Relaxed structures: AlAs/GaAs on AlP0.75Sb0.25(001)

Each layer is strained to the substrate's lattice, and an alloy is one quasirandom cell.

A superlattice of the two layers (Al6As12Ga6), relaxed in r2SCAN:
24
Lattice="3.9874 0 0 0 3.9874 0 0 0 34.0555" pbc="T T T"
Al 0 0 0.716
As 1.994 0 2.138
Al 1.994 1.994 3.559
As 0 1.994 4.981
Al 0 0 6.403
As 1.994 0 7.825
Al 1.994 1.994 9.247
As 0 1.994 10.668
Al 0 0 12.09
As 1.994 0 13.512
Al 1.994 1.994 14.934
As 0 1.994 16.35
Ga 0 0 17.772
As 1.994 0 19.189
Ga 1.994 1.994 20.605
As 0 1.994 22.021
Ga 0 0 23.437
As 1.994 0 24.853
Ga 1.994 1.994 26.268
As 0 1.994 27.685
Ga 0 0 29.1
As 1.994 0 30.516
Ga 1.994 1.994 31.933
As 0 1.994 33.356
